Relaxed structures from a DFT study of these cases:
- MoCl5 adsorbed on a full inhibitor layer of benzotriazole (bound by benzotriazole + NH2* → C6H4N3* + NH3; 3.4 per nm²) on amorphous Si3N4 with 4.3 NH2 and 4.3 NH per nm²
- the reaction [C6H4N3]* + MoCl5 → Cl* + [C6H4N3]MoCl4 at a full inhibitor layer of benzotriazole (bound by benzotriazole + NH2* → C6H4N3* + NH3; 3.4 per nm²) on amorphous Si3N4 with 4.3 NH2 and 4.3 NH per nm²
- the reaction N-H* + MoCl5 → N-MoCl4* + HCl at a full inhibitor layer of benzotriazole (bound by benzotriazole + NH2* → C6H4N3* + NH3; 3.4 per nm²) on amorphous Si3N4 with 4.3 NH2 and 4.3 NH per nm²
- MoCl5 adsorbed on a full inhibitor layer of benzotriazole (bound by benzotriazole + NH2* → C6H4N3* + NH3; 3.4 per nm²), less one molecule per cell, on amorphous Si3N4 with 4.3 NH2 and 4.3 NH per nm²
- the reaction N-H* + MoCl5 → N-MoCl4* + HCl at a full inhibitor layer of benzotriazole (bound by benzotriazole + NH2* → C6H4N3* + NH3; 3.4 per nm²), less one molecule per cell, on amorphous Si3N4 with 4.3 NH2 and 4.3 NH per nm²
- the reaction [C6H4N3]* + MoCl5 → Cl* + [C6H4N3]MoCl4 at a full inhibitor layer of benzotriazole (bound by benzotriazole + NH2* → C6H4N3* + NH3; 3.4 per nm²), less one molecule per cell, on amorphous Si3N4 with 4.3 NH2 and 4.3 NH per nm²

They can include metastable forms and reference structures, such as a clean host or a free molecule. Learned potentials proposed many of the starting structures, and made any amorphous part.

A slab (C24Cl4H35MoN54Si31, net moment 1 μB), relaxed in r2SCAN+rVV10 with the first 39 atoms held:
149
Lattice="10.7284 0 0 0.5929 10.8538 0 0 0 30" pbc="T T F"
H 2.188 4.547 6
H 5.754 2.33 6.18
H 10.494 4.261 6.169
H 3.997 7.335 6.398
H 6.981 8.052 6.417
H 3.483 2.948 6.589
H 6.258 10.457 6.727
H 5.228 4.859 6.786
Si 1.007 4.577 6.898
H 1.956 8.568 7.009
H 10.335 1.802 7.178
N 3.734 6.919 7.282
Si 5.192 1.868 7.478
N 3.711 2.662 7.536
N 8.811 6.255 7.483
H 2.967 10.382 7.474
N 5.474 0.144 7.553
H 8.732 0.884 7.606
H 11.187 8.916 7.608
N 0.959 6.191 7.706
Si 7.428 7.49 7.714
N 8.138 0.096 7.828
Si 4.791 5.75 7.882
Si 2.231 7.385 7.867
N 10.335 8.554 8.019
N 1.193 3.546 8.275
Si 10.277 6.88 8.401
N 3.258 10.443 8.433
Si 10.619 2.415 8.501
N 6.178 6.616 8.522
Si 6.697 0.455 8.707
N 6.376 2.136 8.839
Si 2.889 3.427 8.774
Si 9.291 9.658 8.783
Si 8.696 4.95 8.914
N 7.897 8.588 8.904
N 9.094 3.269 8.985
N 3.942 4.813 9.137
N 2.371 7.853 9.543
Si 2.262 0.799 9.617
N 0.54 1.156 9.591
Si 3.473 9.266 9.637
N 9.817 5.956 9.786
Si 7.48 3.031 9.861
N 7.268 4.739 9.884
N 3.094 2.267 9.982
N 4.966 8.647 10.034
Si 6.623 8.915 10.019
Si 6.415 6.197 10.209
N 7.115 10.518 10.325
N 9.663 10.52 10.314
Si 3.939 5.1 10.828
N 3.406 10.563 10.807
Si 10.525 0.285 10.934
Si 1.968 7.079 11.116
N 7.034 7.586 11.054
N 5.003 6.305 11.234
N 2.312 5.353 11.269
N 7.725 2.467 11.515
Si 10.04 5.737 11.452
Si 8.435 10.28 11.478
Si 3.694 2.456 11.585
N 0.942 9.678 11.647
N 4.66 3.819 11.67
Si 4.689 7.951 11.651
N 10.554 4.108 11.829
N 0.39 7.045 11.788
N 4.774 1.244 12.071
N 3.016 8.018 12.154
N 10.49 1.37 12.336
Si 1.472 4.231 12.296
N 8.943 8.805 12.339
Si 4.387 10.707 12.251
Si 9.414 2.797 12.365
N 8.681 5.965 12.44
Si 10.616 8.549 12.441
Si 6.442 1.629 12.515
N 2.243 2.696 12.516
Si 7.919 7.45 12.463
H 4.894 4.144 12.607
N 5.279 9.279 12.617
N 7.412 0.298 12.861
Si 2.14 9.38 12.868
Si 1.326 1.409 13.197
H 8.534 5.251 13.163
N 2.944 10.845 13.285
H 5.567 9.206 13.589
H 7.863 10.575 13.682
N 8.977 3.4 13.862
N 0.811 8.873 13.928
N 1.587 4.945 13.954
N 7.001 7.397 14.014
N 6.013 2.008 14.296
H 9.755 3.769 14.414
N 2.675 5.589 14.367
H 8.217 3.079 14.459
N 6.703 6.193 14.513
N 5.213 1.029 14.748
N 1.159 1.81 14.936
N 0.713 4.606 14.901
N 7.072 8.4 14.903
N 6.704 2.641 15.237
Cl 9.828 7.065 15.346
N 2.283 2.158 15.568
N 0.103 1.562 15.698
C 2.486 5.702 15.7
Cl 9.281 10.478 15.749
C 6.592 6.416 15.832
Mo 10.916 8.996 15.77
C 1.259 5.074 16.035
C 5.388 1.046 16.08
C 6.836 7.795 16.081
Cl 2.373 9.501 16.248
C 6.334 2.054 16.39
H 4.164 6.865 16.437
H 6.113 4.489 16.674
C 3.256 6.336 16.689
C 0.56 1.762 16.949
C 1.927 2.144 16.864
C 6.352 5.517 16.884
H 4.683 10.343 16.852
C 4.817 0.253 17.087
C 0.773 5.058 17.352
C 6.923 8.283 17.398
H 10.552 4.598 17.594
H 7.187 9.31 17.595
C 6.758 2.279 17.712
H 3.686 2.813 17.949
H 7.501 3.033 17.945
C 2.664 2.461 18.016
C 2.782 6.288 17.976
Cl 10.681 8.51 18.051
C 10.642 1.629 18.191
C 6.428 6.015 18.158
H 9.609 1.307 18.256
C 1.557 5.655 18.304
C 5.233 0.49 18.374
C 6.726 7.379 18.412
C 6.199 1.481 18.682
H 3.344 6.778 18.763
H 6.255 5.352 18.999
C 2.019 2.323 19.219
H 5.408 10.753 19.18
C 0.666 1.902 19.307
H 1.225 5.671 19.335
H 6.821 7.71 19.439
H 6.503 1.607 19.715
H 2.549 2.554 20.136
H 0.219 1.799 20.289

A slab (C24H36N54Si31), relaxed in r2SCAN+rVV10 with the first 39 atoms held:
145
Lattice="10.7284 0 0 0.5929 10.8538 0 0 0 27.5" pbc="T T F"
H 2.188 4.547 6
H 5.754 2.33 6.18
H 10.494 4.261 6.169
H 3.997 7.335 6.398
H 6.981 8.052 6.417
H 3.483 2.948 6.589
H 6.258 10.457 6.727
H 5.228 4.859 6.786
Si 1.007 4.577 6.898
H 1.956 8.568 7.009
H 10.335 1.802 7.178
N 3.734 6.919 7.282
Si 5.192 1.868 7.478
N 3.711 2.662 7.536
N 8.811 6.255 7.483
H 2.967 10.382 7.474
N 5.474 0.144 7.553
H 8.732 0.884 7.605
H 11.187 8.916 7.608
N 0.959 6.191 7.706
Si 7.428 7.49 7.714
N 8.138 0.096 7.828
Si 4.791 5.75 7.882
Si 2.231 7.385 7.867
N 10.335 8.554 8.019
N 1.193 3.546 8.275
Si 10.277 6.88 8.401
N 3.258 10.443 8.433
Si 10.619 2.415 8.501
N 6.178 6.616 8.522
Si 6.697 0.455 8.707
N 6.376 2.136 8.839
Si 2.889 3.427 8.774
Si 9.291 9.658 8.783
Si 8.696 4.95 8.914
N 7.897 8.588 8.904
N 9.094 3.269 8.985
N 3.942 4.813 9.137
N 2.371 7.853 9.543
Si 2.27 0.803 9.61
N 0.55 1.15 9.567
Si 3.479 9.262 9.632
Si 7.492 3.033 9.831
N 9.797 5.961 9.793
N 7.271 4.741 9.886
N 3.089 2.271 10
N 4.98 8.639 10.005
Si 6.635 8.923 10.039
Si 6.419 6.198 10.218
N 7.112 10.534 10.341
N 9.657 10.541 10.295
Si 3.937 5.085 10.829
N 3.423 10.568 10.798
Si 10.537 0.26 10.895
Si 1.96 7.068 11.107
N 7.028 7.593 11.109
N 5.003 6.294 11.228
N 2.303 5.333 11.268
N 7.757 2.455 11.45
Si 10.016 5.752 11.462
Si 8.447 10.321 11.49
Si 3.672 2.46 11.622
Si 4.685 7.946 11.616
N 0.973 9.673 11.602
N 4.657 3.802 11.653
N 10.506 4.116 11.844
N 11.108 7.042 11.763
N 3.029 8 12.129
N 4.749 1.257 12.185
Si 4.381 10.695 12.24
N 10.49 1.349 12.279
Si 9.414 2.759 12.329
Si 1.438 4.229 12.295
N 8.984 8.848 12.29
Si 10.653 8.569 12.436
Si 6.457 1.694 12.462
N 8.684 6.008 12.51
Si 7.957 7.516 12.508
N 2.212 2.701 12.557
H 4.991 4.117 12.573
N 5.277 9.275 12.576
Si 2.14 9.356 12.85
N 7.396 0.351 12.871
Si 1.29 1.375 13.183
H 8.562 5.34 13.267
N 2.949 10.829 13.302
H 5.439 9.074 13.57
H 8.001 10.759 13.776
N 8.992 3.202 13.906
N 1.469 5.034 13.927
N 0.862 8.816 13.872
N 6.261 2.572 14.032
N 5.996 3.857 14.214
N 7.413 7.716 14.265
H 9.706 3.763 14.373
N 2.553 5.665 14.359
H 8.663 2.48 14.535
H 0.918 8.179 14.653
N 0.437 4.99 14.768
N 6.286 8.151 14.831
N 0.938 1.762 14.899
N 8.498 7.775 15.042
N 6.411 1.834 15.133
N 10.607 1.323 15.578
N 1.891 2.378 15.604
C 5.982 3.992 15.555
C 2.204 6.084 15.593
C 0.877 5.647 15.856
H 5.615 6.09 15.899
C 6.238 2.721 16.132
C 6.658 8.536 16.066
C 8.051 8.3 16.198
H 3.89 7.245 16.313
C 5.794 5.127 16.353
C 2.902 6.864 16.531
C 0.144 1.705 16.84
C 1.406 2.365 16.856
H 4.851 9.33 16.985
C 10.971 5.916 17.079
C 5.907 9.119 17.103
H 9.967 5.563 17.279
C 8.739 8.66 17.37
C 6.29 2.552 17.525
H 9.808 8.514 17.455
C 5.857 4.95 17.714
C 2.266 7.127 17.721
H 9.149 1.068 17.998
H 6.473 1.577 17.96
C 10.112 1.563 18.015
C 1.939 2.897 18.043
H 2.893 3.412 18.045
C 0.961 6.644 17.998
C 6.595 9.448 18.246
C 6.097 3.676 18.293
H 5.719 5.804 18.368
C 7.992 9.225 18.375
H 2.769 7.723 18.473
H 0.517 6.871 18.96
H 6.065 9.912 19.069
C 10.65 2.088 19.165
C 1.182 2.746 19.179
H 8.481 9.527 19.294
H 6.132 3.596 19.373
H 10.099 2.009 20.095
H 1.544 3.146 20.118

A slab (C24Cl5H36MoN54Si31, net moment 1 μB), relaxed in r2SCAN+rVV10 with the first 39 atoms held:
151
Lattice="10.7284 0 0 0.5929 10.8538 0 0 0 30" pbc="T T F"
H 2.188 4.547 6
H 5.754 2.33 6.18
H 10.494 4.261 6.169
H 3.997 7.335 6.398
H 6.981 8.052 6.418
H 3.483 2.948 6.589
H 6.258 10.457 6.727
H 5.228 4.859 6.786
Si 1.007 4.577 6.898
H 1.956 8.568 7.009
H 10.335 1.802 7.178
N 3.734 6.919 7.282
Si 5.192 1.868 7.478
N 3.711 2.662 7.536
N 8.811 6.255 7.483
H 2.967 10.382 7.474
N 5.474 0.144 7.553
H 8.732 0.884 7.606
H 11.187 8.916 7.608
N 0.959 6.191 7.706
Si 7.428 7.49 7.714
N 8.138 0.096 7.828
Si 4.791 5.75 7.882
Si 2.231 7.385 7.867
N 10.335 8.554 8.019
N 1.193 3.546 8.275
Si 10.277 6.88 8.401
N 3.258 10.443 8.433
Si 10.619 2.415 8.501
N 6.178 6.616 8.522
Si 6.697 0.455 8.707
N 6.376 2.136 8.839
Si 2.889 3.427 8.774
Si 9.291 9.658 8.783
Si 8.696 4.95 8.914
N 7.897 8.588 8.904
N 9.094 3.269 8.985
N 3.942 4.813 9.137
N 2.371 7.853 9.543
Si 2.27 0.801 9.612
N 0.551 1.146 9.559
Si 3.481 9.26 9.63
Si 7.492 3.032 9.829
N 9.798 5.96 9.791
N 7.27 4.741 9.883
N 3.081 2.274 10.007
N 4.982 8.633 10.002
Si 6.638 8.925 10.043
Si 6.424 6.199 10.222
N 7.111 10.537 10.34
N 9.657 10.544 10.296
Si 3.938 5.084 10.829
N 3.43 10.563 10.796
Si 10.539 0.266 10.894
Si 1.961 7.068 11.106
N 7.034 7.596 11.111
N 5.006 6.293 11.23
N 2.307 5.336 11.274
N 7.756 2.451 11.444
Si 10.016 5.753 11.459
Si 8.446 10.337 11.493
Si 3.66 2.46 11.632
Si 4.687 7.944 11.621
N 0.974 9.679 11.606
N 4.652 3.799 11.651
N 11.107 7.046 11.757
N 10.51 4.122 11.852
N 3.03 7.998 12.129
N 4.741 1.258 12.193
Si 4.382 10.691 12.244
N 10.493 1.358 12.264
Si 9.414 2.759 12.325
Si 1.439 4.236 12.305
N 8.986 8.864 12.297
Si 10.655 8.573 12.43
Si 6.445 1.709 12.459
N 8.676 6.004 12.495
Si 7.968 7.522 12.509
N 2.209 2.706 12.583
H 5.002 4.124 12.564
N 5.276 9.27 12.577
Si 2.143 9.356 12.85
N 7.384 0.366 12.877
Si 1.278 1.376 13.225
H 8.6 5.369 13.286
N 2.95 10.828 13.297
H 5.538 9.113 13.563
H 7.933 10.741 13.765
N 8.987 3.196 13.901
N 1.479 5.035 13.942
N 0.865 8.803 13.873
N 6.257 2.636 14.003
N 6.042 3.939 14.142
N 7.475 7.713 14.275
H 9.717 3.721 14.384
N 2.574 5.62 14.416
H 8.599 2.496 14.518
H 0.935 8.129 14.622
N 0.477 4.879 14.805
N 6.507 8.435 14.848
N 8.546 7.497 15.046
N 6.489 1.952 15.123
Cl 0.786 1.719 15.184
C 6.161 4.143 15.468
C 2.263 5.874 15.706
H 5.899 6.271 15.744
C 0.951 5.385 15.954
C 6.44 2.895 16.084
C 6.967 8.702 16.084
C 6.107 5.324 16.22
C 8.255 8.117 16.205
H 3.971 6.926 16.542
C 2.993 6.504 16.726
Cl 2.476 9.776 16.903
H 5.411 9.894 17.03
C 6.384 9.431 17.135
C 0.369 5.439 17.232
H 10.102 5.049 17.411
C 9.012 8.27 17.382
C 6.669 2.796 17.464
H 10.009 7.859 17.471
C 6.345 5.215 17.569
H 6.9 1.837 17.907
Cl 3.134 1.791 17.993
C 2.408 6.556 17.974
C 6.621 3.966 18.184
C 1.123 6.015 18.227
H 6.331 6.108 18.185
C 7.134 9.552 18.28
C 8.43 8.985 18.399
N 0.062 1.136 18.692
N 9.499 1.119 18.727
Mo 1.862 0.056 18.811
H 2.94 7.027 18.792
H 6.729 10.107 19.117
H 0.724 6.087 19.232
H 6.805 3.946 19.253
H 8.986 9.145 19.314
N 0.654 1.394 19.886
Cl 1.156 9.252 19.874
C 9.177 1.428 20.024
H 7.008 1.477 20.079
Cl 4.114 10.39 20.286
C 7.929 1.563 20.64
C 10.376 1.545 20.776
C 7.929 1.794 22
C 10.366 1.784 22.152
H 6.983 1.889 22.519
H 0.555 1.861 22.72
C 9.125 1.9 22.742
H 9.061 2.072 23.81

A slab (C18ClH32N51Si31), relaxed in r2SCAN+rVV10 with the first 39 atoms held:
133
Lattice="10.7284 0 0 0.5929 10.8538 0 0 0 30" pbc="T T F"
H 2.188 4.547 6
H 5.754 2.33 6.18
H 10.494 4.261 6.169
H 3.997 7.335 6.398
H 6.981 8.052 6.417
H 3.483 2.948 6.589
H 6.258 10.457 6.727
H 5.228 4.859 6.786
Si 1.007 4.577 6.898
H 1.956 8.568 7.009
H 10.335 1.802 7.178
N 3.734 6.919 7.282
Si 5.192 1.868 7.478
N 3.711 2.662 7.536
N 8.811 6.255 7.483
H 2.967 10.382 7.474
N 5.474 0.144 7.553
H 8.732 0.884 7.606
H 11.187 8.916 7.608
N 0.959 6.191 7.706
Si 7.428 7.49 7.714
N 8.138 0.096 7.828
Si 4.791 5.75 7.882
Si 2.231 7.385 7.867
N 10.335 8.554 8.019
N 1.193 3.546 8.275
Si 10.277 6.88 8.401
N 3.258 10.443 8.433
Si 10.619 2.415 8.501
N 6.178 6.616 8.522
Si 6.697 0.455 8.707
N 6.376 2.136 8.839
Si 2.889 3.427 8.774
Si 9.291 9.658 8.783
Si 8.696 4.95 8.914
N 7.897 8.588 8.904
N 9.094 3.269 8.985
N 3.942 4.813 9.137
N 2.371 7.853 9.543
Si 2.268 0.803 9.61
N 0.549 1.149 9.563
Si 3.479 9.262 9.632
Si 7.493 3.033 9.832
N 9.796 5.962 9.793
N 7.272 4.741 9.888
N 3.082 2.274 10.005
N 4.981 8.637 10.001
Si 6.635 8.924 10.039
Si 6.419 6.198 10.219
N 7.112 10.536 10.34
N 9.659 10.541 10.297
Si 3.936 5.083 10.828
N 3.423 10.568 10.796
Si 10.54 0.264 10.898
Si 1.962 7.067 11.106
N 7.026 7.595 11.113
N 5.004 6.292 11.228
N 2.303 5.331 11.266
N 7.756 2.454 11.451
Si 10.017 5.755 11.462
Si 8.448 10.324 11.489
Si 3.664 2.459 11.628
Si 4.689 7.945 11.614
N 0.975 9.676 11.604
N 4.653 3.8 11.655
N 10.508 4.119 11.848
N 11.11 7.044 11.762
N 3.031 7.999 12.128
N 4.746 1.258 12.19
Si 4.38 10.694 12.237
N 10.493 1.356 12.275
Si 9.418 2.759 12.329
Si 1.439 4.228 12.298
N 8.985 8.852 12.297
Si 10.655 8.571 12.434
Si 6.453 1.694 12.46
N 8.686 6.011 12.512
Si 7.959 7.519 12.511
N 2.212 2.702 12.578
H 4.985 4.117 12.575
N 5.279 9.276 12.571
N 7.393 0.352 12.871
Si 2.144 9.357 12.85
Si 1.285 1.373 13.229
H 8.574 5.344 13.274
N 2.956 10.826 13.3
H 5.447 9.077 13.564
H 7.971 10.744 13.768
N 8.996 3.218 13.905
N 1.485 5.046 13.925
N 0.863 8.816 13.873
N 6.272 2.574 14.033
N 6.002 3.859 14.206
N 2.585 5.663 14.34
N 7.411 7.715 14.27
H 9.722 3.756 14.38
H 8.607 2.53 14.534
H 0.924 8.17 14.646
N 0.463 5.022 14.776
N 6.29 8.179 14.826
N 6.502 1.863 15.138
N 8.481 7.718 15.068
Cl 0.821 1.73 15.197
C 6.072 4.024 15.542
C 2.259 6.091 15.577
C 0.93 5.671 15.858
H 5.7 6.122 15.862
C 6.385 2.77 16.128
C 6.649 8.52 16.077
C 8.029 8.227 16.23
C 5.929 5.175 16.325
H 3.969 7.232 16.266
C 2.981 6.863 16.501
H 4.846 9.329 16.987
C 11.049 5.947 17.093
C 5.893 9.086 17.118
H 10.04 5.615 17.305
C 8.7 8.52 17.43
C 6.549 2.636 17.517
H 9.759 8.332 17.535
C 6.101 5.034 17.68
C 2.37 7.131 17.702
H 6.789 1.678 17.959
C 1.064 6.664 18.001
C 6.405 3.779 18.268
H 6.004 5.903 18.321
C 6.564 9.349 18.287
H 2.894 7.719 18.447
C 7.948 9.072 18.439
H 0.64 6.896 18.971
H 6.03 9.799 19.116
H 6.529 3.727 19.344
H 8.425 9.322 19.38

A slab (C18Cl5H34MoN52Si31, net moment 1 μB), relaxed in r2SCAN+rVV10 with the first 39 atoms held:
141
Lattice="10.7284 0 0 0.5929 10.8538 0 0 0 27.5" pbc="T T F"
H 2.188 4.547 6
H 5.754 2.33 6.18
H 10.494 4.261 6.169
H 3.997 7.335 6.398
H 6.981 8.052 6.417
H 3.483 2.948 6.589
H 6.258 10.457 6.727
H 5.228 4.859 6.786
Si 1.007 4.577 6.898
H 1.956 8.568 7.009
H 10.335 1.802 7.178
N 3.734 6.919 7.282
Si 5.192 1.868 7.478
N 3.711 2.662 7.536
N 8.811 6.255 7.483
H 2.967 10.382 7.474
N 5.474 0.144 7.553
H 8.732 0.884 7.605
H 11.187 8.916 7.608
N 0.959 6.191 7.706
Si 7.428 7.49 7.714
N 8.138 0.096 7.828
Si 4.791 5.75 7.882
Si 2.231 7.385 7.867
N 10.335 8.554 8.019
N 1.193 3.546 8.275
Si 10.277 6.88 8.401
N 3.258 10.443 8.433
Si 10.619 2.415 8.501
N 6.178 6.616 8.522
Si 6.697 0.455 8.707
N 6.376 2.136 8.839
Si 2.889 3.427 8.774
Si 9.291 9.658 8.783
Si 8.696 4.95 8.914
N 7.897 8.588 8.904
N 9.094 3.269 8.985
N 3.942 4.813 9.137
N 2.371 7.853 9.543
Si 2.282 0.807 9.617
N 0.56 1.151 9.558
Si 3.482 9.265 9.64
Si 7.496 3.025 9.848
N 9.795 5.96 9.785
N 7.268 4.735 9.885
N 3.083 2.289 10.026
N 4.978 8.64 10.03
Si 6.634 8.918 10.032
Si 6.412 6.19 10.212
N 7.099 10.532 10.335
N 9.648 10.564 10.294
Si 3.913 5.103 10.817
N 3.459 10.58 10.8
Si 10.546 0.259 10.88
Si 1.954 7.085 11.108
N 7.03 7.578 11.075
N 4.995 6.294 11.224
N 2.291 5.346 11.278
Si 10.017 5.756 11.446
N 7.775 2.458 11.478
N 0.99 9.657 11.537
Si 8.43 10.355 11.485
Si 4.689 7.94 11.639
Si 3.659 2.473 11.658
N 4.637 3.828 11.666
N 11.096 7.059 11.741
N 10.501 4.115 11.83
N 3.028 8.008 12.139
N 4.75 1.286 12.241
N 10.517 1.344 12.268
Si 9.437 2.744 12.312
Si 1.42 4.256 12.324
N 8.964 8.865 12.275
Si 4.396 10.708 12.262
Si 10.635 8.595 12.395
N 8.667 5.999 12.478
Si 7.955 7.522 12.463
Si 6.463 1.722 12.576
N 2.213 2.741 12.625
H 4.909 4.222 12.559
N 5.286 9.268 12.616
Si 2.125 9.376 12.832
N 7.399 0.354 12.894
Si 1.298 1.381 13.215
N 2.943 10.837 13.282
H 8.787 5.538 13.373
H 5.47 9.151 13.606
H 7.941 10.635 13.731
N 0.818 8.887 13.82
N 1.318 5.157 13.894
N 9.071 3.081 13.95
N 6.337 2.696 14.069
H 7.221 3.242 14.128
H 5.556 3.344 14.067
N 7.226 7.627 14.102
H 9.666 3.792 14.378
N 2.38 5.73 14.44
N 10.886 5.348 14.522
H 8.985 2.283 14.574
N 6.407 6.692 14.595
H 0.784 8.514 14.753
N 0.928 1.659 14.949
N 7.697 8.524 14.975
Cl 4.846 0.174 15.452
C 1.881 6.359 15.525
N 1.133 2.822 15.568
C 0.483 6.106 15.581
N 0.465 0.658 15.7
C 6.334 7.006 15.907
Cl 7.975 0.671 16.014
C 7.145 8.149 16.143
Cl 4.175 3.283 16.16
Mo 6.071 1.965 16.251
C 2.486 7.232 16.446
H 3.536 7.481 16.381
H 9.336 6.45 16.63
C 10.398 6.661 16.583
C 0.765 2.57 16.838
Cl 7.398 3.771 16.783
H 5.011 5.521 16.778
C 0.352 1.213 16.921
C 5.638 6.384 16.957
C 1.675 7.785 17.409
C 7.284 8.692 17.435
C 11.016 7.493 17.486
H 7.906 9.558 17.614
H 1.069 4.442 17.903
C 0.745 3.41 17.965
C 10.628 0.664 18.133
H 2.102 8.479 18.124
C 5.786 6.926 18.21
H 10.891 10.488 18.187
H 10.426 7.95 18.273
Cl 5.759 1.378 18.436
C 6.595 8.068 18.445
H 5.272 6.469 19.047
C 0.293 2.856 19.138
C 10.604 1.501 19.221
H 6.668 8.455 19.455
H 0.251 3.466 20.032
H 10.253 1.127 20.175

A slab (C18Cl5H34MoN52Si31, net moment 1 μB), relaxed in r2SCAN+rVV10 with the first 39 atoms held:
141
Lattice="10.7284 0 0 0.5929 10.8538 0 0 0 27.5" pbc="T T F"
H 2.188 4.547 6
H 5.754 2.33 6.18
H 10.494 4.261 6.169
H 3.997 7.335 6.398
H 6.981 8.052 6.417
H 3.483 2.948 6.589
H 6.258 10.457 6.727
H 5.228 4.859 6.786
Si 1.007 4.577 6.898
H 1.956 8.568 7.009
H 10.335 1.802 7.178
N 3.734 6.919 7.282
Si 5.192 1.868 7.478
N 3.711 2.662 7.536
N 8.811 6.255 7.483
H 2.967 10.382 7.474
N 5.474 0.144 7.553
H 8.732 0.884 7.605
H 11.187 8.916 7.608
N 0.959 6.191 7.706
Si 7.428 7.49 7.714
N 8.138 0.096 7.828
Si 4.791 5.75 7.882
Si 2.231 7.385 7.867
N 10.335 8.554 8.019
N 1.193 3.546 8.275
Si 10.277 6.88 8.401
N 3.258 10.443 8.433
Si 10.619 2.415 8.501
N 6.178 6.616 8.522
Si 6.697 0.455 8.707
N 6.376 2.136 8.839
Si 2.889 3.427 8.774
Si 9.291 9.658 8.783
Si 8.696 4.95 8.914
N 7.897 8.588 8.904
N 9.094 3.269 8.985
N 3.942 4.813 9.137
N 2.371 7.853 9.543
Si 2.284 0.808 9.617
N 0.561 1.15 9.555
Si 3.482 9.265 9.641
Si 7.498 3.025 9.848
N 9.793 5.962 9.785
N 7.267 4.735 9.885
N 3.082 2.29 10.027
N 4.978 8.641 10.031
Si 6.634 8.918 10.032
Si 6.41 6.19 10.212
N 7.097 10.532 10.333
N 9.646 10.564 10.293
Si 3.911 5.105 10.818
N 3.46 10.581 10.801
Si 10.546 0.256 10.874
Si 1.953 7.088 11.109
N 7.031 7.577 11.073
N 4.993 6.296 11.223
N 2.289 5.349 11.279
Si 10.015 5.757 11.445
N 7.781 2.459 11.477
N 0.989 9.653 11.53
Si 8.427 10.358 11.484
Si 4.688 7.943 11.642
Si 3.653 2.474 11.661
N 4.626 3.834 11.685
N 11.094 7.06 11.742
N 10.499 4.116 11.826
N 3.027 8.01 12.139
N 4.748 1.292 12.245
N 10.517 1.34 12.26
Si 9.442 2.74 12.305
Si 1.416 4.259 12.323
N 8.961 8.868 12.275
Si 4.397 10.711 12.267
Si 10.632 8.597 12.392
N 8.667 6.001 12.481
Si 7.953 7.523 12.463
Si 6.46 1.73 12.578
N 2.205 2.744 12.626
H 4.823 4.227 12.599
N 5.286 9.27 12.619
Si 2.123 9.378 12.828
N 7.392 0.355 12.893
Si 1.293 1.382 13.209
N 2.936 10.841 13.279
H 8.795 5.551 13.381
H 5.463 9.162 13.612
H 7.904 10.622 13.718
N 0.814 8.893 13.817
N 1.306 5.16 13.897
N 9.11 3.049 13.96
H 5.814 3.524 14.002
N 6.404 2.703 14.066
N 7.218 7.625 14.098
H 7.383 3.076 14.163
H 9.664 3.804 14.372
N 2.356 5.762 14.431
N 10.874 5.329 14.533
H 9.117 2.243 14.577
N 6.379 6.701 14.578
H 0.775 8.53 14.753
N 0.901 1.664 14.939
N 7.687 8.517 14.977
Cl 4.711 0.107 15.527
C 1.851 6.388 15.516
N 1.151 2.804 15.582
C 0.46 6.101 15.585
N 0.355 0.682 15.66
Cl 4.104 3.31 15.788
C 6.29 7.016 15.888
Cl 7.823 0.759 15.981
C 7.113 8.149 16.137
Mo 5.913 2 16.22
H 3.482 7.566 16.343
C 2.441 7.286 16.421
H 9.313 6.402 16.648
C 10.369 6.643 16.589
H 4.927 5.556 16.738
C 0.735 2.555 16.838
C 0.24 1.223 16.886
Cl 7.246 3.777 16.915
C 5.568 6.407 16.928
C 1.623 7.827 17.387
C 7.237 8.692 17.429
C 10.973 7.498 17.479
H 7.862 9.556 17.615
H 1.104 4.394 17.939
C 0.725 3.379 17.976
C 10.448 0.683 18.076
H 2.037 8.541 18.089
H 10.657 10.525 18.106
C 5.706 6.948 18.183
H 10.38 7.946 18.268
Cl 5.43 1.484 18.39
C 6.525 8.079 18.429
H 5.173 6.499 19.013
C 0.205 2.836 19.126
C 10.438 1.506 19.175
H 6.585 8.467 19.439
H 10.897 3.434 20.028
H 10.036 1.14 20.112
